Relaxed structures: ZrTa2AlC2

In ZrTa2AlC2, one Zr atom in 8 was replaced by Nb or Hf. All runs used one cell of 48 atoms, in which the atoms and the lattice relaxed.

ZrTa2AlC2 (P63/mmc), relaxed in PBEsol:
{"group": "P6_3/mmc", "cell": {"a": 3.147, "c": 19.179}, "sites": [["Al", "2b", 0, 0, 0.25], ["C", "4f", "1/3", "2/3", 0.5752], ["Ta", "4f", "1/3", "2/3", 0.1356], ["Zr", "2a", 0, 0, 0]]}

Nb substituting for Zr in ZrTa2AlC2 (P63/mmc), 1 in 8, relaxed in r2SCAN:
{"group": "P-3m1", "cell": {"a": 6.311, "c": 19.255}, "sites": [["Al", "2c", 0, 0, 0.2494], ["Al", "6i", 0.0017, 0.5009, 0.7507], ["C", "2d", "1/3", "2/3", 0.0748], ["C", "2d", "1/3", "2/3", 0.4243], ["C", "6i", 0.1643, 0.3285, 0.9265], ["C", "6i", 0.1666, 0.3331, 0.5757], ["Nb", "1a", 0, 0, 0], ["Ta", "2d", "1/3", "2/3", 0.6362], ["Ta", "2d", "1/3", "2/3", 0.8657], ["Ta", "6i", 0.1663, 0.3325, 0.1355], ["Ta", "6i", 0.1667, 0.3334, 0.3635], ["Zr", "1b", 0, 0, 0.5], ["Zr", "3e", 0, 0.5, 0], ["Zr", "3f", 0, 0.5, 0.5]]}

Nb substituting for Zr in ZrTa2AlC2 (P63/mmc), 1 in 8, relaxed in PBEsol:
{"group": "P-3m1", "cell": {"a": 6.277, "c": 19.16}, "sites": [["Al", "2c", 0, 0, 0.2494], ["Al", "6i", 0.0016, 0.5008, 0.7507], ["C", "2d", "1/3", "2/3", 0.0746], ["C", "2d", "1/3", "2/3", 0.4246], ["C", "6i", 0.1643, 0.3286, 0.9268], ["C", "6i", 0.1666, 0.3331, 0.5754], ["Nb", "1a", 0, 0, 0], ["Ta", "2d", "1/3", "2/3", 0.6358], ["Ta", "2d", "1/3", "2/3", 0.8662], ["Ta", "6i", 0.1663, 0.3325, 0.135], ["Ta", "6i", 0.1667, 0.3334, 0.364], ["Zr", "1b", 0, 0, 0.5], ["Zr", "3e", 0, 0.5, 0], ["Zr", "3f", 0, 0.5, 0.5]]}

Hf substituting for Zr in ZrTa2AlC2 (P63/mmc), 1 in 8, relaxed in r2SCAN:
{"group": "P-3m1", "cell": {"a": 6.324, "c": 19.257}, "sites": [["Al", "2c", 0, 0, 0.2498], ["Al", "6i", 0.0009, 0.5004, 0.7503], ["C", "2d", "1/3", "2/3", 0.0755], ["C", "2d", "1/3", "2/3", 0.4244], ["C", "6i", 0.1656, 0.3312, 0.9253], ["C", "6i", 0.1666, 0.3333, 0.5756], ["Hf", "1a", 0, 0, 0], ["Ta", "2d", "1/3", "2/3", 0.6361], ["Ta", "2d", "1/3", "2/3", 0.8646], ["Ta", "6i", 0.1666, 0.3332, 0.1359], ["Ta", "6i", 0.1667, 0.3334, 0.3638], ["Zr", "1b", 0, 0, 0.5], ["Zr", "3e", 0, 0.5, 0], ["Zr", "3f", 0, 0.5, 0.5]]}

Hf substituting for Zr in ZrTa2AlC2 (P63/mmc), 1 in 8, relaxed in PBEsol:
{"group": "P-3m1", "cell": {"a": 6.29, "c": 19.164}, "sites": [["Al", "2c", 0, 0, 0.2499], ["Al", "6i", 0.0008, 0.5004, 0.7503], ["C", "2d", "1/3", "2/3", 0.0752], ["C", "2d", "1/3", "2/3", 0.4247], ["C", "6i", 0.1657, 0.3314, 0.9255], ["C", "6i", 0.1666, 0.3333, 0.5753], ["Hf", "1a", 0, 0, 0], ["Ta", "2d", "1/3", "2/3", 0.6356], ["Ta", "2d", "1/3", "2/3", 0.8651], ["Ta", "6i", 0.1666, 0.3332, 0.1354], ["Ta", "6i", 0.1667, 0.3334, 0.3643], ["Zr", "1b", 0, 0, 0.5], ["Zr", "3e", 0, 0.5, 0], ["Zr", "3f", 0, 0.5, 0.5]]}
